Relaxed crystal structures

Sr2BeSiF2 (P63/mmc), relaxed in r2SCAN+rVV10:
{"group": "P6_3/mmc", "cell": {"a": 4.042, "c": 15.9}, "sites": [["Sr", "4f", "1/3", "2/3", 0.1073], ["Be", "2d", "1/3", "2/3", 0.75], ["Si", "2b", 0, 0, 0.25], ["F", "4f", "1/3", "2/3", 0.9489]]}

Sr2BeSiH2 (P63/mmc), relaxed in r2SCAN+rVV10:
{"group": "P6_3/mmc", "cell": {"a": 4.051, "c": 15.922}, "sites": [["Sr", "4f", "1/3", "2/3", 0.1075], ["Be", "2d", "1/3", "2/3", 0.75], ["Si", "2b", 0, 0, 0.25], ["H", "4f", "1/3", "2/3", 0.9483]]}

SrSiF (R-3m), relaxed in r2SCAN+rVV10:
{"group": "R-3m", "cell": {"a": 3.986, "c": 25.969}, "sites": [["Sr", "6c", 0, 0, 0.101], ["Si", "6c", 0, 0, 0.3499], ["F", "6c", 0, 0, 0.1974]]}

Sr2CuSiI (P63/mmc), relaxed in r2SCAN+rVV10:
{"group": "P6_3/mmc", "cell": {"a": 4.362, "c": 17.243}, "sites": [["Sr", "4f", "1/3", "2/3", 0.1401], ["Si", "2d", "1/3", "2/3", 0.75], ["Cu", "2b", 0, 0, 0.25], ["I", "2a", 0, 0, 0]]}

NaSr4Cu2Si2Cl3 (R-3m), relaxed in r2SCAN+rVV10:
{"group": "R-3m", "cell": {"a": 4.264, "c": 56.361}, "sites": [["Sr", "6c", 0, 0, 0.2976], ["Sr", "6c", 0, 0, 0.2291], ["Na", "3b", 0, 0, 0.5], ["Cu", "6c", 0, 0, 0.07], ["Si", "6c", 0, 0, 0.4034], ["Cl", "3a", 0, 0, 0], ["Cl", "6c", 0, 0, 0.1404]]}

KSr4Au2Si2Cl3 (R-3m), relaxed in r2SCAN+rVV10:
{"group": "R-3m", "cell": {"a": 4.409, "c": 57.901}, "sites": [["Sr", "6c", 0, 0, 0.2994], ["Sr", "6c", 0, 0, 0.2319], ["K", "3b", 0, 0, 0.5], ["Au", "6c", 0, 0, 0.0676], ["Si", "6c", 0, 0, 0.4011], ["Cl", "3a", 0, 0, 0], ["Cl", "6c", 0, 0, 0.1358]]}

KSr4Ag2Si2Cl2F (R-3m), relaxed in r2SCAN+rVV10:
{"group": "R-3m", "cell": {"a": 4.456, "c": 53.896}, "sites": [["Sr", "6c", 0, 0, 0.307], ["Sr", "6c", 0, 0, 0.2358], ["K", "3b", 0, 0, 0.5], ["Ag", "6c", 0, 0, 0.0622], ["Si", "6c", 0, 0, 0.3949], ["F", "3a", 0, 0, 0], ["Cl", "6c", 0, 0, 0.1338]]}

Sr2CuSiI (P63/mmc), relaxed in r2SCAN+rVV10:
{"group": "P6_3/mmc", "cell": {"a": 4.309, "c": 17.736}, "sites": [["Sr", "4f", "1/3", "2/3", 0.1397], ["Cu", "2d", "1/3", "2/3", 0.75], ["Si", "2b", 0, 0, 0.25], ["I", "2a", 0, 0, 0]]}

KLi2Sr4Si2Cl3 (R-3m), relaxed in HSEsol:
{"group": "R-3m", "cell": {"a": 4.501, "c": 55.892}, "sites": [["Sr", "6c", 0, 0, 0.2992], ["Sr", "6c", 0, 0, 0.2327], ["K", "3b", 0, 0, 0.5], ["Li", "6c", 0, 0, 0.0673], ["Si", "6c", 0, 0, 0.4007], ["Cl", "3a", 0, 0, 0], ["Cl", "6c", 0, 0, 0.1352]]}

LiSr2SiF (Pmma), relaxed in HSEsol:
{"group": "Pmma", "cell": {"a": 14.199, "b": 4.491, "c": 7.924}, "sites": [["Sr", "4i", 0.1175, 0, 0.3612], ["Sr", "4j", 0.1178, 0.5, 0.8106], ["Li", "2e", 0.25, 0, 0.6756], ["Li", "2f", 0.25, 0.5, 0.166], ["Si", "2e", 0.25, 0, 0.007], ["Si", "2f", 0.25, 0.5, 0.5001], ["F", "4i", 0.0516, 0, 0.6724]]}

LiSr2SiCl (P63/mmc), relaxed in r2SCAN+rVV10:
{"group": "P6_3/mmc", "cell": {"a": 4.538, "c": 15.017}, "sites": [["Sr", "4f", "1/3", "2/3", 0.1253], ["Si", "2d", "1/3", "2/3", 0.75], ["Li", "2b", 0, 0, 0.25], ["Cl", "2a", 0, 0, 0]]}

LiSr2SiH (P63/mmc), relaxed in HSEsol:
{"group": "P6_3/mmc", "cell": {"a": 4.545, "c": 12.658}, "sites": [["Sr", "4f", "1/3", "2/3", 0.1069], ["Si", "2d", "1/3", "2/3", 0.75], ["Li", "2b", 0, 0, 0.25], ["H", "2a", 0, 0, 0]]}

Sr2CuSiH (P63/mmc), relaxed in r2SCAN+rVV10:
{"group": "P6_3/mmc", "cell": {"a": 4.226, "c": 14.537}, "sites": [["Sr", "4f", "1/3", "2/3", 0.1145], ["Si", "2d", "1/3", "2/3", 0.75], ["Cu", "2b", 0, 0, 0.25], ["H", "2a", 0, 0, 0]]}

NaLi2Sr8Cu2Si4Cl5 (R-3m), relaxed in HSEsol:
{"group": "R-3m", "cell": {"a": 4.377, "c": 101.09}, "sites": [["Sr", "6c", 0, 0, 0.3527], ["Sr", "6c", 0, 0, 0.39], ["Sr", "6c", 0, 0, 0.2377], ["Sr", "6c", 0, 0, 0.2007], ["Na", "3b", 0, 0, 0.5], ["Li", "6c", 0, 0, 0.038], ["Cu", "6c", 0, 0, 0.1141], ["Si", "6c", 0, 0, 0.2953], ["Si", "6c", 0, 0, 0.4475], ["Cl", "3a", 0, 0, 0], ["Cl", "6c", 0, 0, 0.0761], ["Cl", "6c", 0, 0, 0.1523]]}

NaLi2Sr8Cu2Si4Cl5 (R-3m), relaxed in r2SCAN+rVV10:
{"group": "R-3m", "cell": {"a": 4.384, "c": 101.438}, "sites": [["Sr", "6c", 0, 0, 0.3526], ["Sr", "6c", 0, 0, 0.3902], ["Sr", "6c", 0, 0, 0.2377], ["Sr", "6c", 0, 0, 0.2004], ["Na", "3b", 0, 0, 0.5], ["Li", "6c", 0, 0, 0.0381], ["Cu", "6c", 0, 0, 0.1143], ["Si", "6c", 0, 0, 0.2953], ["Si", "6c", 0, 0, 0.4476], ["Cl", "3a", 0, 0, 0], ["Cl", "6c", 0, 0, 0.0761], ["Cl", "6c", 0, 0, 0.1526]]}

Li3Sr8Cu2Si4I2Cl3 (R-3m), relaxed in r2SCAN+rVV10:
{"group": "R-3m", "cell": {"a": 4.412, "c": 104.972}, "sites": [["Sr", "6c", 0, 0, 0.3518], ["Sr", "6c", 0, 0, 0.388], ["Sr", "6c", 0, 0, 0.2414], ["Sr", "6c", 0, 0, 0.2055], ["Li", "3b", 0, 0, 0.5], ["Li", "6c", 0, 0, 0.0366], ["Cu", "6c", 0, 0, 0.11], ["Si", "6c", 0, 0, 0.2967], ["Si", "6c", 0, 0, 0.4432], ["Cl", "3a", 0, 0, 0], ["Cl", "6c", 0, 0, 0.0732], ["I", "6c", 0, 0, 0.1509]]}

NaLi2Sr8Cu2Si4I2Cl3 (R-3m), relaxed in r2SCAN+rVV10:
{"group": "R-3m", "cell": {"a": 4.425, "c": 106.025}, "sites": [["Sr", "6c", 0, 0, 0.3516], ["Sr", "6c", 0, 0, 0.3874], ["Sr", "6c", 0, 0, 0.2425], ["Sr", "6c", 0, 0, 0.207], ["Na", "3b", 0, 0, 0.5], ["Li", "6c", 0, 0, 0.0362], ["Cu", "6c", 0, 0, 0.1087], ["Si", "6c", 0, 0, 0.2972], ["Si", "6c", 0, 0, 0.4419], ["Cl", "3a", 0, 0, 0], ["Cl", "6c", 0, 0, 0.0723], ["I", "6c", 0, 0, 0.149]]}

NaLi2Sr8Cu2Si4Cl5 (P2/m), relaxed in r2SCAN+rVV10:
{"group": "P2/m", "cell": {"a": 33.901, "b": 4.383, "c": 7.608, "beta": 94.28}, "sites": [["Na", "1g", 0.5, 0, 0.5], ["Na", "1e", 0.5, 0.5, 0], ["Sr", "2m", 0.058, 0, 0.3485], ["Sr", "2n", 0.0582, 0.5, 0.8559], ["Sr", "2m", 0.1704, 0, 0.385], ["Sr", "2n", 0.1707, 0.5, 0.8945], ["Sr", "2m", 0.2866, 0, 0.7585], ["Sr", "2n", 0.2869, 0.5, 0.2676], ["Sr", "2m", 0.3991, 0, 0.7967], ["Sr", "2n", 0.3992, 0.5, 0.3046], ["Cu", "2m", 0.1144, 0, 0.0385], ["Cu", "2n", 0.3429, 0.5, 0.6144], ["Li", "2n", 0.1145, 0.5, 0.5411], ["Li", "2m", 0.3429, 0, 0.1117], ["Si", "2n", 0.1142, 0.5, 0.1985], ["Si", "2m", 0.1145, 0, 0.7122], ["Si", "2m", 0.343, 0, 0.4543], ["Si", "2n", 0.3428, 0.5, 0.9406], ["Cl", "1a", 0, 0, 0], ["Cl", "1f", 0, 0.5, 0.5], ["Cl", "2m", 0.23, 0, 0.0805], ["Cl", "2n", 0.2273, 0.5, 0.5722], ["Cl", "2m", 0.4569, 0, 0.1527], ["Cl", "2n", 0.4584, 0.5, 0.6524]]}

NaLi2Sr8Cu2Si4Cl5 (P2/m), relaxed in r2SCAN+rVV10:
{"group": "P2/m", "cell": {"a": 34.582, "b": 4.388, "c": 7.611, "beta": 92.64}, "sites": [["Na", "2m", 0.4831, 0, 0.7652], ["Sr", "2m", 0.0565, 0, 0.6784], ["Sr", "2n", 0.0565, 0.5, 0.1785], ["Sr", "2m", 0.1667, 0, 0.7015], ["Sr", "2n", 0.1667, 0.5, 0.2014], ["Sr", "2m", 0.2804, 0, 0.3922], ["Sr", "2n", 0.2806, 0.5, 0.8915], ["Sr", "2m", 0.3906, 0, 0.4127], ["Sr", "2n", 0.3902, 0.5, 0.9166], ["Li", "2m", 0.1116, 0, 0.0233], ["Li", "2n", 0.1116, 0.5, 0.5233], ["Cu", "2m", 0.3352, 0, 0.0701], ["Cu", "2n", 0.3355, 0.5, 0.5697], ["Si", "2m", 0.1116, 0, 0.3566], ["Si", "2n", 0.1116, 0.5, 0.8566], ["Si", "2m", 0.3353, 0, 0.7359], ["Si", "2n", 0.3351, 0.5, 0.2371], ["Cl", "1a", 0, 0, 0], ["Cl", "1f", 0, 0.5, 0.5], ["Cl", "2m", 0.2232, 0, 0.0465], ["Cl", "2n", 0.2232, 0.5, 0.5466], ["Cl", "2m", 0.4464, 0, 0.08], ["Cl", "2n", 0.4487, 0.5, 0.6096]]}
